Relaxed structures from a DFT study of Ag at the (11-21)[1-100] symmetric tilt grain boundary in hcp Ru

They can include metastable forms and reference structures, such as a clean host or a free molecule. Learned potentials proposed many of the starting structures, and made any amorphous part.

A periodic cell (AgRu159), relaxed in r2SCAN with the first 28 atoms held:
160
Lattice="9.3673 0 0 -4.6836 8.9433 0 0 0 25.8807" pbc="T T T"
Ru 2.342 2.517 0
Ru 7.025 2.517 0
Ru 0 6.989 0
Ru 4.684 6.989 0
Ru 1.033 0.376 0.723
Ru 5.717 0.376 0.723
Ru -1.309 4.848 0.723
Ru 3.375 4.848 0.723
Ru 0.158 2.822 1.337
Ru 4.842 2.822 1.337
Ru -2.184 7.294 1.337
Ru 2.5 7.294 1.337
Ru 3.35 0.806 1.944
Ru 8.034 0.806 1.944
Ru 1.008 5.278 1.944
Ru 5.692 5.278 1.944
Ru 1.333 0.806 23.937
Ru 6.017 0.806 23.937
Ru -1.008 5.278 23.937
Ru 3.675 5.278 23.937
Ru -0.158 2.822 24.543
Ru 4.526 2.822 24.543
Ru -2.5 7.294 24.543
Ru 2.184 7.294 24.543
Ru 3.65 0.376 25.157
Ru 8.334 0.376 25.157
Ru 1.309 4.848 25.157
Ru 5.992 4.848 25.157
Ru 2.496 3.231 2.604
Ru 7.182 3.23 2.604
Ru 0.155 7.703 2.606
Ru 4.838 7.703 2.606
Ru 0.971 1.208 3.246
Ru 5.653 1.206 3.247
Ru -1.371 5.676 3.245
Ru 3.313 5.677 3.245
Ru 0.189 3.662 3.883
Ru 4.872 3.658 3.883
Ru -2.153 8.135 3.882
Ru 2.531 8.134 3.883
Ru 3.309 1.636 4.534
Ru 7.988 1.635 4.55
Ru 0.965 6.102 4.538
Ru 5.65 6.103 4.534
Ru 2.526 4.078 5.187
Ru 7.21 4.082 5.184
Ru 0.184 8.542 5.187
Ru 4.868 8.55 5.186
Ru 0.969 2.05 5.827
Ru 5.657 2.049 5.83
Ru -1.371 6.521 5.822
Ru 3.311 6.512 5.831
Ru 2.523 0.015 6.467
Ru 7.207 0.011 6.467
Ru 0.183 4.482 6.473
Ru 4.862 4.49 6.462
Ru 3.313 2.449 7.121
Ru 7.997 2.445 7.073
Ru 0.976 6.928 7.097
Ru 5.646 6.934 7.098
Ru 4.865 0.416 7.746
Ru -2.172 4.941 7.717
Ru 2.533 4.9 7.749
Ru 0.185 0.42 7.752
Ru 1.002 2.86 8.385
Ru 5.62 2.857 8.375
Ru -1.382 7.329 8.409
Ru 3.316 7.331 8.396
Ru 0.214 5.37 9.03
Ru 2.534 0.832 9.057
Ru 7.209 0.786 9.06
Ru 4.89 5.306 9.054
Ag -1.359 3.307 9.688
Ru 3.328 3.291 9.7
Ru -3.715 7.765 9.691
Ru 0.979 7.771 9.687
Ru 4.848 1.256 10.332
Ru 2.497 5.743 10.333
Ru 0.17 1.209 10.354
Ru -2.207 5.79 10.357
Ru 1.052 3.696 11.016
Ru 5.654 3.666 11.025
Ru -1.33 8.172 11.004
Ru 3.337 8.162 11.008
Ru 2.499 1.661 11.609
Ru 7.168 1.66 11.645
Ru 4.842 6.137 11.591
Ru 0.167 6.16 11.572
Ru 3.369 4.11 12.209
Ru -3.638 8.575 12.231
Ru 1.038 8.585 12.243
Ru -1.206 4.133 12.312
Ru 0.002 1.933 12.954
Ru 4.637 1.951 12.975
Ru -2.379 6.423 12.966
Ru 2.311 6.418 12.966
Ru 1.299 4.064 13.673
Ru 6.012 4.061 13.662
Ru -1.036 8.539 13.673
Ru 3.663 8.538 13.676
Ru 2.192 1.626 14.283
Ru 6.852 1.604 14.276
Ru -0.166 6.081 14.27
Ru 4.528 6.082 14.265
Ru -1.023 3.638 14.889
Ru 3.684 3.643 14.902
Ru -3.357 8.11 14.892
Ru 1.328 8.103 14.896
Ru -0.164 1.218 15.561
Ru 4.523 1.216 15.558
Ru -2.508 5.69 15.556
Ru 2.179 5.688 15.551
Ru 1.375 3.244 16.196
Ru 6.054 3.237 16.189
Ru -0.972 7.714 16.193
Ru 3.71 7.714 16.192
Ru 2.15 0.793 16.834
Ru 6.837 0.793 16.836
Ru -0.192 5.261 16.829
Ru 4.493 5.27 16.836
Ru -0.969 2.825 17.494
Ru 3.713 2.828 17.483
Ru -3.311 7.296 17.486
Ru 1.371 7.297 17.485
Ru -0.186 0.385 18.135
Ru 4.497 0.385 18.136
Ru -2.528 4.857 18.135
Ru 2.155 4.859 18.135
Ru 1.37 2.42 18.776
Ru 6.054 2.42 18.777
Ru -0.971 6.891 18.777
Ru 3.711 6.892 18.779
Ru -0.183 4.455 19.415
Ru 4.5 4.454 19.412
Ru -2.525 8.926 19.414
Ru 2.158 8.926 19.415
Ru -0.972 2.019 20.052
Ru 3.712 2.021 20.052
Ru -3.314 6.492 20.05
Ru 1.37 6.492 20.05
Ru 2.155 4.052 20.695
Ru 6.839 4.053 20.695
Ru -0.187 8.524 20.695
Ru 4.498 8.524 20.696
Ru 1.374 1.612 21.346
Ru 6.057 1.612 21.345
Ru -0.968 6.084 21.345
Ru 3.716 6.084 21.344
Ru -0.189 3.644 21.997
Ru 4.494 3.645 21.996
Ru -2.531 8.116 21.997
Ru 2.153 8.116 21.996
Ru 3.71 1.194 22.635
Ru 8.394 1.194 22.634
Ru 1.369 5.665 22.634
Ru 6.053 5.665 22.634
Ru 2.185 3.223 23.275
Ru 6.869 3.222 23.275
Ru -0.156 7.694 23.275
Ru 4.527 7.694 23.275

A periodic cell (Ru160), relaxed in r2SCAN with the first 28 atoms held:
160
Lattice="9.3673 0 0 -4.6836 8.9433 0 0 0 25.8807" pbc="T T T"
Ru 2.342 2.517 0
Ru 7.025 2.517 0
Ru 0 6.989 0
Ru 4.684 6.989 0
Ru 1.033 0.376 0.723
Ru 5.717 0.376 0.723
Ru -1.309 4.848 0.723
Ru 3.375 4.848 0.723
Ru 0.158 2.822 1.337
Ru 4.842 2.822 1.337
Ru -2.184 7.294 1.337
Ru 2.5 7.294 1.337
Ru 3.35 0.806 1.944
Ru 8.034 0.806 1.944
Ru 1.008 5.278 1.944
Ru 5.692 5.278 1.944
Ru 1.333 0.806 23.937
Ru 6.017 0.806 23.937
Ru -1.008 5.278 23.937
Ru 3.675 5.278 23.937
Ru -0.158 2.822 24.543
Ru 4.526 2.822 24.543
Ru -2.5 7.294 24.543
Ru 2.184 7.294 24.543
Ru 3.65 0.376 25.157
Ru 8.334 0.376 25.157
Ru 1.309 4.848 25.157
Ru 5.992 4.848 25.157
Ru 2.496 3.227 2.607
Ru 7.18 3.227 2.607
Ru 0.155 7.699 2.607
Ru 4.838 7.698 2.607
Ru 0.97 1.2 3.248
Ru 5.654 1.2 3.248
Ru -1.371 5.671 3.248
Ru 3.312 5.671 3.248
Ru 0.188 3.653 3.886
Ru 4.871 3.654 3.886
Ru -2.154 8.125 3.886
Ru 2.53 8.125 3.886
Ru 3.308 1.623 4.539
Ru 7.991 1.623 4.539
Ru 0.966 6.094 4.539
Ru 5.649 6.094 4.539
Ru 2.526 4.065 5.189
Ru 7.209 4.065 5.189
Ru 0.184 8.536 5.189
Ru 4.867 8.536 5.189
Ru 0.969 2.033 5.834
Ru 5.652 2.033 5.834
Ru -1.373 6.505 5.834
Ru 3.31 6.505 5.834
Ru 2.522 0 6.47
Ru 7.206 0 6.47
Ru 0.181 4.472 6.47
Ru 4.864 4.472 6.47
Ru 3.311 2.437 7.106
Ru 7.994 2.437 7.107
Ru 0.969 6.908 7.107
Ru 5.652 6.908 7.107
Ru 0.185 0.405 7.752
Ru 4.868 0.405 7.752
Ru -2.157 4.877 7.752
Ru 2.527 4.877 7.752
Ru 0.966 2.848 8.401
Ru 5.649 2.848 8.401
Ru -1.376 7.32 8.401
Ru 3.307 7.32 8.401
Ru 2.529 0.818 9.054
Ru 7.213 0.818 9.054
Ru 0.187 5.29 9.053
Ru 4.871 5.29 9.054
Ru -1.37 3.269 9.694
Ru 3.313 3.269 9.694
Ru -3.712 7.741 9.693
Ru 0.971 7.741 9.693
Ru 0.156 1.244 10.332
Ru 4.84 1.244 10.332
Ru -2.187 5.715 10.332
Ru 2.497 5.715 10.333
Ru 1.007 3.663 10.995
Ru 5.69 3.663 10.995
Ru -1.335 8.136 10.996
Ru 3.348 8.135 10.995
Ru 2.497 1.647 11.605
Ru 7.181 1.647 11.605
Ru 0.157 6.12 11.603
Ru 4.839 6.119 11.602
Ru -1.308 4.095 12.221
Ru 3.375 4.094 12.219
Ru -3.651 8.566 12.219
Ru 1.034 8.565 12.219
Ru 0.001 1.954 12.937
Ru 4.685 1.953 12.937
Ru -2.346 6.425 12.941
Ru 2.34 6.425 12.94
Ru 1.303 4.095 13.66
Ru 5.986 4.095 13.661
Ru -1.039 8.567 13.66
Ru 3.645 8.567 13.66
Ru 2.179 1.647 14.279
Ru 6.863 1.647 14.279
Ru -0.162 6.118 14.277
Ru 4.523 6.119 14.277
Ru -1.01 3.664 14.885
Ru 3.673 3.664 14.885
Ru -3.352 8.135 14.886
Ru 1.332 8.134 14.885
Ru -0.157 1.242 15.547
Ru 4.526 1.242 15.547
Ru -2.5 5.714 15.547
Ru 2.183 5.714 15.547
Ru 1.368 3.269 16.188
Ru 6.051 3.269 16.188
Ru -0.974 7.742 16.187
Ru 3.71 7.741 16.187
Ru 2.151 0.817 16.826
Ru 6.834 0.816 16.827
Ru -0.191 5.288 16.826
Ru 4.493 5.288 16.826
Ru -0.969 2.847 17.479
Ru 3.715 2.847 17.479
Ru -3.311 7.318 17.479
Ru 1.373 7.318 17.479
Ru -0.186 0.404 18.129
Ru 4.497 0.404 18.129
Ru -2.528 4.876 18.13
Ru 2.155 4.876 18.129
Ru 1.371 2.437 18.773
Ru 6.054 2.437 18.773
Ru -0.971 6.909 18.774
Ru 3.713 6.909 18.773
Ru -0.183 4.469 19.41
Ru 4.501 4.469 19.41
Ru -2.525 8.941 19.41
Ru 2.159 8.941 19.41
Ru -0.972 2.034 20.047
Ru 3.712 2.033 20.046
Ru -3.313 6.505 20.046
Ru 1.37 6.505 20.046
Ru 2.155 4.064 20.692
Ru 6.839 4.064 20.692
Ru -0.186 8.536 20.692
Ru 4.497 8.536 20.692
Ru 1.374 1.622 21.341
Ru 6.058 1.622 21.341
Ru -0.967 6.094 21.341
Ru 3.716 6.094 21.341
Ru -0.189 3.652 21.994
Ru 4.494 3.652 21.994
Ru -2.531 8.124 21.994
Ru 2.152 8.124 21.994
Ru 3.711 1.2 22.633
Ru 8.395 1.2 22.633
Ru 1.37 5.671 22.633
Ru 6.053 5.671 22.633
Ru 2.185 3.226 23.273
Ru 6.868 3.226 23.273
Ru -0.157 7.697 23.273
Ru 4.526 7.697 23.273

A slab (Ru160, net moment 2.3 μB), relaxed in r2SCAN with the first 28 atoms held:
160
Lattice="9.3673 0 0 -4.6836 8.9433 0 0 0 37.85" pbc="T T F"
Ru 1.324 0.808 16.659
Ru 6.008 0.808 16.659
Ru -1.018 5.279 16.659
Ru 3.666 5.279 16.659
Ru -0.171 2.824 17.26
Ru 4.512 2.824 17.26
Ru -2.513 7.295 17.26
Ru 2.171 7.295 17.26
Ru 3.639 0.375 17.881
Ru 8.323 0.375 17.881
Ru 1.298 4.847 17.881
Ru 5.981 4.847 17.881
Ru 2.342 2.521 18.608
Ru 7.025 2.521 18.608
Ru 0 6.993 18.608
Ru 4.683 6.993 18.608
Ru 1.017 0.392 19.326
Ru 5.701 0.392 19.326
Ru -1.325 4.863 19.326
Ru 3.359 4.863 19.326
Ru 0.151 2.844 19.934
Ru 4.834 2.844 19.934
Ru -2.191 7.316 19.934
Ru 2.492 7.316 19.934
Ru 3.34 0.829 20.549
Ru 8.024 0.829 20.549
Ru 0.998 5.301 20.549
Ru 5.682 5.301 20.549
Ru 1.372 4.049 6.492
Ru 6.054 4.043 6.497
Ru -0.973 8.516 6.491
Ru 3.717 8.525 6.496
Ru 2.156 1.633 7.057
Ru 6.84 1.633 7.053
Ru -0.184 6.101 7.057
Ru 4.496 6.112 7.054
Ru -0.96 3.683 7.616
Ru 3.736 3.68 7.613
Ru -3.3 8.153 7.612
Ru 1.39 8.152 7.611
Ru -0.179 1.22 8.227
Ru 4.506 1.218 8.22
Ru -2.523 5.692 8.222
Ru 2.166 5.69 8.224
Ru 1.351 3.259 8.921
Ru 6.036 3.259 8.922
Ru -0.99 7.73 8.921
Ru 3.694 7.732 8.923
Ru 2.139 0.817 9.546
Ru 6.824 0.817 9.546
Ru -0.202 5.289 9.547
Ru 4.482 5.289 9.545
Ru -0.977 2.84 10.201
Ru 3.708 2.84 10.199
Ru -3.319 7.311 10.201
Ru 1.366 7.311 10.199
Ru -0.197 0.406 10.841
Ru 4.487 0.406 10.841
Ru -2.539 4.878 10.841
Ru 2.145 4.877 10.84
Ru 1.364 2.434 11.499
Ru 6.047 2.433 11.5
Ru -0.978 6.906 11.498
Ru 3.705 6.906 11.5
Ru -0.194 4.467 12.131
Ru 4.489 4.467 12.13
Ru -2.536 8.939 12.13
Ru 2.148 8.938 12.13
Ru -0.981 2.031 12.766
Ru 3.703 2.031 12.766
Ru -3.323 6.502 12.766
Ru 1.361 6.502 12.766
Ru 2.146 4.062 13.412
Ru 6.83 4.063 13.412
Ru -0.196 8.534 13.412
Ru 4.488 8.534 13.413
Ru 1.364 1.619 14.065
Ru 6.048 1.619 14.065
Ru -0.978 6.091 14.065
Ru 3.706 6.091 14.065
Ru -0.199 3.65 14.716
Ru 4.484 3.65 14.715
Ru -2.541 8.122 14.716
Ru 2.142 8.122 14.716
Ru 3.701 1.198 15.354
Ru 8.384 1.198 15.354
Ru 1.359 5.67 15.354
Ru 6.043 5.669 15.354
Ru 2.177 3.226 15.995
Ru 6.861 3.226 15.995
Ru -0.165 7.698 15.995
Ru 4.519 7.698 15.995
Ru 2.49 3.248 21.212
Ru 7.174 3.248 21.213
Ru 0.148 7.719 21.212
Ru 4.832 7.719 21.212
Ru 0.962 1.221 21.85
Ru 5.645 1.221 21.85
Ru -1.38 5.693 21.85
Ru 3.304 5.693 21.85
Ru 0.177 3.672 22.487
Ru 4.861 3.672 22.487
Ru -2.164 8.143 22.487
Ru 2.519 8.143 22.487
Ru 3.299 1.64 23.141
Ru 7.982 1.64 23.141
Ru 0.957 6.111 23.141
Ru 5.64 6.111 23.141
Ru 2.517 4.081 23.789
Ru 7.201 4.08 23.789
Ru 0.175 8.552 23.789
Ru 4.859 8.552 23.789
Ru 0.957 2.053 24.435
Ru 5.641 2.052 24.435
Ru -1.384 6.524 24.435
Ru 3.299 6.524 24.435
Ru 2.515 0.02 25.076
Ru 7.199 0.02 25.076
Ru 0.173 4.492 25.076
Ru 4.857 4.492 25.076
Ru 3.3 2.456 25.716
Ru 7.984 2.455 25.716
Ru 0.958 6.927 25.716
Ru 5.642 6.927 25.716
Ru 0.176 0.423 26.351
Ru 4.861 0.423 26.352
Ru -2.165 4.894 26.351
Ru 2.519 4.895 26.352
Ru 0.956 2.869 27.008
Ru 5.639 2.869 27.009
Ru -1.387 7.341 27.008
Ru 3.297 7.34 27.009
Ru 2.519 0.83 27.649
Ru 0.177 5.302 27.649
Ru 7.204 0.83 27.651
Ru 4.862 5.302 27.65
Ru -1.388 3.279 28.304
Ru 3.293 3.279 28.303
Ru -3.731 7.75 28.304
Ru 0.952 7.751 28.303
Ru 4.846 1.249 28.927
Ru 0.165 1.25 28.925
Ru -2.177 5.722 28.926
Ru 2.503 5.721 28.927
Ru 0.973 3.682 29.623
Ru 5.66 3.68 29.627
Ru -1.37 8.154 29.626
Ru 3.319 8.152 29.623
Ru 2.537 1.672 30.235
Ru 7.228 1.669 30.238
Ru 0.196 6.144 30.232
Ru 4.888 6.141 30.235
Ru -1.375 4.096 30.796
Ru 3.31 4.094 30.792
Ru -3.719 8.572 30.795
Ru 0.968 8.564 30.792
Ru 0.184 2.04 31.352
Ru 4.868 2.038 31.358
Ru -2.16 6.507 31.352
Ru 2.526 6.511 31.357

A slab (AgRu159, net moment 4.5 μB), relaxed in r2SCAN with the first 28 atoms held:
160
Lattice="9.3673 0 0 -4.6836 8.9433 0 0 0 37.85" pbc="T T F"
Ru 1.324 0.808 16.659
Ru 6.008 0.808 16.659
Ru -1.018 5.279 16.659
Ru 3.666 5.279 16.659
Ru -0.171 2.824 17.26
Ru 4.512 2.824 17.26
Ru -2.513 7.295 17.26
Ru 2.17 7.295 17.26
Ru 3.639 0.375 17.881
Ru 8.323 0.375 17.881
Ru 1.298 4.847 17.881
Ru 5.981 4.847 17.881
Ru 2.342 2.521 18.608
Ru 7.025 2.521 18.608
Ru 0 6.993 18.608
Ru 4.683 6.993 18.608
Ru 1.017 0.392 19.326
Ru 5.701 0.392 19.326
Ru -1.324 4.863 19.326
Ru 3.359 4.863 19.326
Ru 0.151 2.844 19.934
Ru 4.834 2.844 19.934
Ru -2.191 7.316 19.934
Ru 2.492 7.316 19.934
Ru 3.34 0.829 20.549
Ru 8.024 0.829 20.549
Ru 0.998 5.301 20.549
Ru 5.682 5.301 20.549
Ag 1.382 4.048 6.186
Ru 6.056 4.056 6.487
Ru -0.958 8.523 6.493
Ru 3.721 8.526 6.49
Ru 6.833 1.611 7.037
Ru 2.189 1.556 7.06
Ru -0.224 6.137 7.084
Ru 4.48 6.112 7.061
Ru -3.313 8.127 7.629
Ru 1.38 8.132 7.605
Ru -1.015 3.68 7.659
Ru 3.771 3.674 7.65
Ru -0.184 1.228 8.229
Ru 4.515 1.203 8.235
Ru -2.533 5.702 8.241
Ru 2.162 5.718 8.24
Ru 1.345 3.244 8.914
Ru 6.028 3.263 8.89
Ru -0.996 7.727 8.931
Ru 3.692 7.735 8.924
Ru 2.135 0.813 9.543
Ru 6.824 0.816 9.541
Ru -0.192 5.279 9.554
Ru 4.487 5.294 9.554
Ru -0.976 2.842 10.197
Ru 3.706 2.845 10.195
Ru -3.321 7.311 10.21
Ru 1.366 7.308 10.199
Ru -0.197 0.407 10.843
Ru 4.491 0.397 10.842
Ru -2.542 4.88 10.841
Ru 2.144 4.884 10.833
Ru 1.367 2.446 11.465
Ru 6.048 2.436 11.503
Ru -0.98 6.903 11.5
Ru 3.703 6.904 11.502
Ru 2.148 0.004 12.135
Ru -0.194 4.467 12.13
Ru 4.49 4.463 12.133
Ru 2.148 8.94 12.13
Ru -0.981 2.031 12.768
Ru 3.707 2.031 12.767
Ru -3.323 6.502 12.771
Ru 1.362 6.502 12.768
Ru 2.144 4.059 13.409
Ru 6.831 4.063 13.414
Ru -0.196 8.532 13.413
Ru 4.489 8.537 13.412
Ru 1.363 1.622 14.065
Ru 6.047 1.619 14.062
Ru -0.978 6.09 14.067
Ru 3.705 6.091 14.066
Ru -0.199 3.648 14.713
Ru 4.485 3.651 14.716
Ru -2.541 8.123 14.716
Ru 2.143 8.123 14.717
Ru 3.702 1.199 15.352
Ru 8.385 1.199 15.353
Ru 1.359 5.669 15.354
Ru 6.042 5.669 15.355
Ru 2.177 3.227 15.993
Ru 6.861 3.226 15.995
Ru -0.165 7.698 15.995
Ru 4.518 7.698 15.996
Ru 2.49 3.248 21.212
Ru 7.174 3.247 21.212
Ru 0.148 7.72 21.212
Ru 4.832 7.719 21.213
Ru 5.645 1.221 21.85
Ru -1.38 5.693 21.85
Ru 3.304 5.693 21.85
Ru 0.962 1.222 21.85
Ru 0.177 3.672 22.487
Ru 4.861 3.672 22.487
Ru -2.165 8.143 22.486
Ru 2.519 8.143 22.487
Ru 3.298 1.64 23.141
Ru 7.982 1.64 23.141
Ru 0.956 6.112 23.141
Ru 5.64 6.111 23.141
Ru 2.517 4.081 23.789
Ru 7.201 4.081 23.789
Ru 0.175 8.552 23.789
Ru 4.859 8.552 23.789
Ru 0.957 2.053 24.435
Ru 5.641 2.053 24.435
Ru -1.385 6.524 24.435
Ru 3.299 6.524 24.435
Ru 2.515 0.02 25.076
Ru 7.198 0.02 25.076
Ru 0.173 4.492 25.076
Ru 4.857 4.492 25.076
Ru 3.3 2.455 25.716
Ru 7.984 2.456 25.716
Ru 0.958 6.927 25.716
Ru 5.642 6.927 25.716
Ru 0.176 0.423 26.351
Ru 4.86 0.423 26.351
Ru -2.166 4.894 26.351
Ru 2.518 4.894 26.351
Ru 0.955 2.869 27.009
Ru 5.639 2.869 27.009
Ru -1.387 7.341 27.009
Ru 3.297 7.341 27.009
Ru 2.52 0.831 27.649
Ru 7.203 0.831 27.649
Ru 0.178 5.302 27.649
Ru 4.861 5.302 27.65
Ru -1.389 3.279 28.304
Ru 3.295 3.279 28.304
Ru -3.731 7.751 28.304
Ru 0.953 7.751 28.304
Ru 0.164 1.25 28.927
Ru 4.847 1.25 28.927
Ru -2.178 5.721 28.927
Ru 2.505 5.721 28.927
Ru 0.974 3.681 29.625
Ru 5.658 3.681 29.625
Ru -1.368 8.153 29.625
Ru 3.316 8.153 29.624
Ru 2.541 1.672 30.236
Ru 7.225 1.672 30.236
Ru 0.2 6.144 30.236
Ru 4.883 6.144 30.236
Ru -1.375 4.098 30.796
Ru 3.309 4.098 30.796
Ru -3.717 8.57 30.795
Ru 0.967 8.57 30.795
Ru 0.185 2.038 31.352
Ru 4.869 2.038 31.352
Ru -2.157 6.509 31.352
Ru 2.527 6.51 31.352

A slab (AgRu160, net moment 5.1 μB), relaxed in r2SCAN with the first 28 atoms held:
161
Lattice="9.3673 0 0 -4.6836 8.9433 0 0 0 37.85" pbc="T T F"
Ru 1.324 0.808 16.659
Ru 6.008 0.808 16.659
Ru -1.018 5.279 16.659
Ru 3.666 5.279 16.659
Ru -0.171 2.824 17.26
Ru 4.512 2.824 17.26
Ru -2.513 7.295 17.26
Ru 2.17 7.295 17.26
Ru 3.639 0.375 17.881
Ru 8.323 0.375 17.881
Ru 1.298 4.847 17.881
Ru 5.981 4.847 17.881
Ru 2.342 2.521 18.608
Ru 7.025 2.521 18.608
Ru 0 6.993 18.608
Ru 4.683 6.993 18.608
Ru 1.017 0.392 19.326
Ru 5.701 0.392 19.326
Ru -1.324 4.863 19.326
Ru 3.359 4.863 19.326
Ru 0.151 2.844 19.934
Ru 4.834 2.844 19.934
Ru -2.191 7.316 19.934
Ru 2.492 7.316 19.934
Ru 3.34 0.829 20.549
Ru 8.024 0.829 20.549
Ru 0.998 5.301 20.549
Ru 5.682 5.301 20.549
Ru 1.374 4.048 6.498
Ru 6.056 4.046 6.498
Ru -0.969 8.518 6.498
Ru 3.716 8.52 6.498
Ru 2.156 1.637 7.053
Ru 6.84 1.636 7.053
Ru -0.186 6.108 7.054
Ru 4.497 6.11 7.053
Ru -0.954 3.683 7.613
Ru 3.73 3.683 7.612
Ru -3.296 8.154 7.612
Ru 1.388 8.154 7.613
Ru -0.179 1.22 8.224
Ru 4.504 1.22 8.223
Ru -2.521 5.691 8.223
Ru 2.163 5.691 8.224
Ru 1.352 3.259 8.922
Ru 6.036 3.259 8.922
Ru -0.989 7.731 8.922
Ru 3.694 7.731 8.922
Ru 2.14 0.817 9.546
Ru 6.824 0.817 9.546
Ru -0.201 5.289 9.546
Ru 4.482 5.289 9.546
Ru -0.976 2.84 10.2
Ru 3.708 2.84 10.2
Ru -3.318 7.312 10.2
Ru 1.366 7.312 10.2
Ru -0.197 0.406 10.84
Ru 4.486 0.406 10.841
Ru -2.539 4.878 10.841
Ru 2.144 4.878 10.841
Ru 1.364 2.434 11.5
Ru 6.047 2.434 11.5
Ru -0.978 6.905 11.5
Ru 3.705 6.905 11.5
Ru -0.194 4.467 12.13
Ru 4.49 4.467 12.13
Ru -2.536 8.939 12.13
Ru 2.148 8.939 12.13
Ru -0.981 2.031 12.767
Ru 3.703 2.031 12.766
Ru -3.322 6.503 12.766
Ru 1.361 6.503 12.767
Ru 2.146 4.063 13.412
Ru 6.83 4.063 13.412
Ru -0.196 8.534 13.412
Ru 4.488 8.534 13.412
Ru 1.364 1.619 14.066
Ru 6.048 1.619 14.065
Ru -0.978 6.091 14.066
Ru 3.706 6.091 14.065
Ru -0.199 3.65 14.716
Ru 4.484 3.651 14.715
Ru -2.541 8.122 14.716
Ru 2.142 8.122 14.716
Ru 3.701 1.198 15.354
Ru 8.385 1.198 15.355
Ru 1.359 5.67 15.355
Ru 6.043 5.67 15.355
Ru 2.178 3.226 15.995
Ru 6.861 3.226 15.995
Ru -0.164 7.698 15.995
Ru 4.519 7.698 15.995
Ru 2.491 3.248 21.213
Ru 7.173 3.248 21.212
Ru 0.147 7.719 21.212
Ru 4.832 7.719 21.213
Ru -1.382 5.693 21.849
Ru 0.961 1.221 21.851
Ru 5.646 1.222 21.852
Ru 3.302 5.694 21.85
Ru 0.177 3.672 22.487
Ru 4.861 3.672 22.488
Ru -2.164 8.146 22.489
Ru 2.52 8.144 22.489
Ru 3.3 1.639 23.145
Ru 7.983 1.641 23.141
Ru 0.958 6.112 23.14
Ru 5.642 6.113 23.141
Ru 2.517 4.079 23.787
Ru 7.201 4.08 23.79
Ru 0.174 8.555 23.79
Ru 4.858 8.553 23.79
Ru 5.639 2.048 24.439
Ru 0.958 2.052 24.434
Ru -1.383 6.528 24.432
Ru 3.301 6.52 24.431
Ru 2.515 0.021 25.076
Ru 7.201 0.022 25.073
Ru 0.173 4.493 25.072
Ru 4.859 4.489 25.075
Ru 3.299 2.456 25.719
Ru 7.985 2.451 25.716
Ru 0.959 6.937 25.71
Ru 5.64 6.93 25.716
Ru -2.168 4.892 26.347
Ru 0.176 0.427 26.355
Ru 4.863 0.438 26.389
Ru 2.518 4.889 26.353
Ru 0.953 2.875 27.015
Ru 5.639 2.875 27.022
Ru -1.386 7.34 27.008
Ru 3.304 7.327 26.988
Ru 0.175 5.311 27.641
Ru 2.516 0.83 27.657
Ru 7.203 0.835 27.651
Ru 4.86 5.301 27.655
Ru -1.384 3.288 28.291
Ru 3.31 3.263 28.299
Ru -3.729 7.748 28.306
Ru 0.949 7.74 28.299
Ru 4.847 1.23 28.95
Ru -2.179 5.728 28.919
Ru 2.5 5.711 28.91
Ru 0.165 1.261 28.978
Ru 0.965 3.709 29.592
Ru 5.665 3.705 29.604
Ru 3.32 8.13 29.599
Ru -1.365 8.155 29.597
Ru 2.467 1.666 30.197
Ru 7.23 1.656 30.224
Ru 0.182 6.127 30.23
Ru 4.872 6.097 30.243
Ru -1.379 4.115 30.779
Ru 3.256 4.131 30.784
Ru -3.784 8.537 30.844
Ru 1.011 8.475 30.806
Ru -2.16 6.534 31.346
Ru 0.193 2.035 31.422
Ru 2.542 6.503 31.379
Ag 4.864 2.017 31.686
Ru 7.972 0.017 31.998
